Relaxed structures from a DFT study of cyclo[C(C(C)(CH))CHCHCCHCH] adsorbed on Ru(10-11)

They can include metastable forms and reference structures, such as a clean host or a free molecule. Learned potentials proposed many of the starting structures, and made any amorphous part.

A slab (C9H5Ru56), relaxed in rev-vdW-DF2 with the first 28 atoms held:
70
Lattice="9.7555 0 0 -4.8777 9.4871 0 0 0 22.5" pbc="T T F"
Ru 3.493 0 6
Ru 8.371 1.355 6
Ru 3.493 2.711 6
Ru -1.385 4.066 6
Ru 3.493 5.421 6
Ru -1.385 6.777 6
Ru 3.493 8.132 6
Ru 0.866 0 6.343
Ru 5.743 1.355 6.343
Ru 0.866 2.711 6.343
Ru 5.744 4.066 6.343
Ru 0.866 5.421 6.343
Ru 5.744 6.777 6.343
Ru 0.866 8.132 6.343
Ru 7.241 0 8.058
Ru 2.363 1.355 8.058
Ru 7.241 2.711 8.058
Ru 2.363 4.066 8.058
Ru -2.515 5.421 8.058
Ru 2.363 6.777 8.058
Ru -2.515 8.132 8.058
Ru 4.614 0 8.401
Ru -0.264 1.355 8.401
Ru 4.614 2.711 8.401
Ru -0.264 4.066 8.401
Ru 4.614 5.421 8.401
Ru -0.264 6.777 8.401
Ru 4.614 8.132 8.401
Ru 1.219 0.005 10.149
Ru 6.103 1.368 10.134
Ru 6.085 4.073 10.128
Ru 1.244 5.419 10.149
Ru 6.09 6.785 10.119
Ru 1.242 8.13 10.144
Ru 1.222 2.713 10.185
Ru 8.344 0.005 10.481
Ru 3.47 1.336 10.452
Ru -1.384 2.727 10.504
Ru 3.454 4.047 10.485
Ru -1.375 5.425 10.483
Ru 3.473 6.765 10.451
Ru -1.399 8.141 10.459
Ru 0.12 1.32 12.146
Ru 4.977 2.723 12.134
Ru 5.01 5.437 12.126
Ru 4.999 8.121 12.13
Ru 5.027 0.039 12.164
Ru 0.084 4.068 12.206
Ru 0.138 6.78 12.169
Ru 7.231 1.424 12.412
Ru 7.16 4.071 12.387
Ru 2.39 0.014 12.515
Ru 2.365 2.654 12.532
Ru 2.465 5.494 12.546
Ru -2.56 6.769 12.474
Ru 2.404 8.216 12.488
C -1.181 8.059 13.358
C 1.049 8.909 13.936
C 1.726 3.823 14.093
C 0.062 7.794 14.099
C 0.283 3.94 14.337
C -0.305 5.246 14.368
C 0.54 6.428 14.36
C 2.545 4.906 14.607
H -1.363 5.361 14.63
C 1.975 6.215 14.63
H -0.278 3.084 14.72
H 6.185 0.064 14.79
H 3.556 4.726 14.976
H 2.541 7.044 15.062

A slab (C9H5Ru56), relaxed in rev-vdW-DF2 with the first 28 atoms held:
70
Lattice="9.7555 0 0 -4.8777 9.4871 0 0 0 22.5" pbc="T T F"
Ru 3.493 0 6
Ru 8.371 1.355 6
Ru 3.493 2.711 6
Ru -1.385 4.066 6
Ru 3.493 5.421 6
Ru -1.385 6.777 6
Ru 3.493 8.132 6
Ru 0.866 0 6.343
Ru 5.743 1.355 6.343
Ru 0.866 2.711 6.343
Ru 5.744 4.066 6.343
Ru 0.866 5.421 6.343
Ru 5.744 6.777 6.343
Ru 0.866 8.132 6.343
Ru 7.241 0 8.058
Ru 2.363 1.355 8.058
Ru 7.241 2.711 8.058
Ru 2.363 4.066 8.058
Ru -2.515 5.421 8.058
Ru 2.363 6.777 8.058
Ru -2.515 8.132 8.058
Ru 4.614 0 8.401
Ru -0.264 1.355 8.401
Ru 4.614 2.711 8.401
Ru -0.264 4.066 8.401
Ru 4.614 5.421 8.401
Ru -0.264 6.777 8.401
Ru 4.614 8.132 8.401
Ru 6.106 1.365 10.112
Ru 1.219 2.723 10.123
Ru 6.115 4.062 10.122
Ru 1.211 5.406 10.141
Ru 6.114 6.791 10.13
Ru 1.203 0.006 10.16
Ru 1.204 8.122 10.155
Ru 3.459 1.372 10.486
Ru -1.401 2.725 10.491
Ru 3.472 4.073 10.461
Ru -1.408 5.421 10.496
Ru 3.479 6.784 10.474
Ru -1.41 8.154 10.469
Ru 3.456 9.483 10.487
Ru 4.994 -0.001 12.122
Ru 0.152 1.373 12.142
Ru 4.996 5.452 12.13
Ru 0.136 6.794 12.134
Ru 5.008 8.178 12.148
Ru 4.964 2.665 12.177
Ru 0.144 4.131 12.273
Ru 2.339 0.027 12.422
Ru 7.195 1.314 12.39
Ru 2.326 8.157 12.42
Ru 2.354 2.728 12.512
Ru -2.482 6.848 12.542
Ru 7.256 3.956 12.59
Ru 2.421 5.458 12.57
C 3.926 3.989 13.37
C 3.871 6.275 13.833
C -0.989 4.684 13.92
C 4.61 5.058 14.149
C -1.441 6.05 14.303
H 4.017 7.207 14.403
C 6.055 4.995 14.479
C -1.673 3.567 14.553
C -2.857 6.214 14.573
C 6.671 3.721 14.727
H -1.179 2.624 14.798
H -0.726 6.728 14.788
H 6.051 2.876 15.036
H -3.215 7.047 15.187

A slab (C9H5Ru56), relaxed in rev-vdW-DF2 with the first 28 atoms held:
70
Lattice="9.7555 0 0 -4.8777 9.4871 0 0 0 22.5" pbc="T T F"
Ru 3.493 0 6
Ru 8.371 1.355 6
Ru 3.493 2.711 6
Ru -1.385 4.066 6
Ru 3.493 5.421 6
Ru -1.385 6.777 6
Ru 3.493 8.132 6
Ru 0.866 0 6.343
Ru 5.743 1.355 6.343
Ru 0.866 2.711 6.343
Ru 5.744 4.066 6.343
Ru 0.866 5.421 6.343
Ru 5.744 6.777 6.343
Ru 0.866 8.132 6.343
Ru 7.241 0 8.058
Ru 2.363 1.355 8.058
Ru 7.241 2.711 8.058
Ru 2.363 4.066 8.058
Ru -2.515 5.421 8.058
Ru 2.363 6.777 8.058
Ru -2.515 8.132 8.058
Ru 4.614 0 8.401
Ru -0.264 1.355 8.401
Ru 4.614 2.711 8.401
Ru -0.264 4.066 8.401
Ru 4.614 5.421 8.401
Ru -0.264 6.777 8.401
Ru 4.614 8.132 8.401
Ru 1.204 0 10.118
Ru 1.214 2.711 10.125
Ru 1.254 5.41 10.105
Ru 1.228 8.129 10.14
Ru 6.116 1.376 10.167
Ru 6.104 4.076 10.183
Ru 6.109 6.793 10.176
Ru -1.419 5.453 10.446
Ru 8.327 0 10.48
Ru 3.496 1.376 10.491
Ru 8.326 2.744 10.482
Ru 3.504 4.056 10.506
Ru 3.472 6.779 10.471
Ru -1.42 8.146 10.489
Ru 5.005 0.03 12.143
Ru 0.136 1.349 12.122
Ru 0.122 4.072 12.116
Ru 5.026 5.484 12.145
Ru 0.135 6.662 12.12
Ru 4.999 8.142 12.119
Ru 4.976 2.735 12.278
Ru 2.288 2.716 12.399
Ru 2.369 5.362 12.406
Ru 2.314 0.064 12.486
Ru 7.335 1.316 12.544
Ru 7.275 4.151 12.527
Ru 2.383 8.083 12.494
Ru -2.456 6.819 12.595
C 0.621 7.915 13.512
C -1.77 8.374 13.988
C 6.501 3.152 14.117
C -0.343 8.794 14.129
C 5.114 0.649 14.348
C 4.372 1.911 14.398
C 5.07 3.16 14.391
C 6.567 0.737 14.613
C 7.24 1.991 14.59
H 3.308 1.877 14.671
H 4.561 4.079 14.694
H -2.403 8.395 14.894
H 8.239 2.109 15.014
H 2.166 9.357 15.076
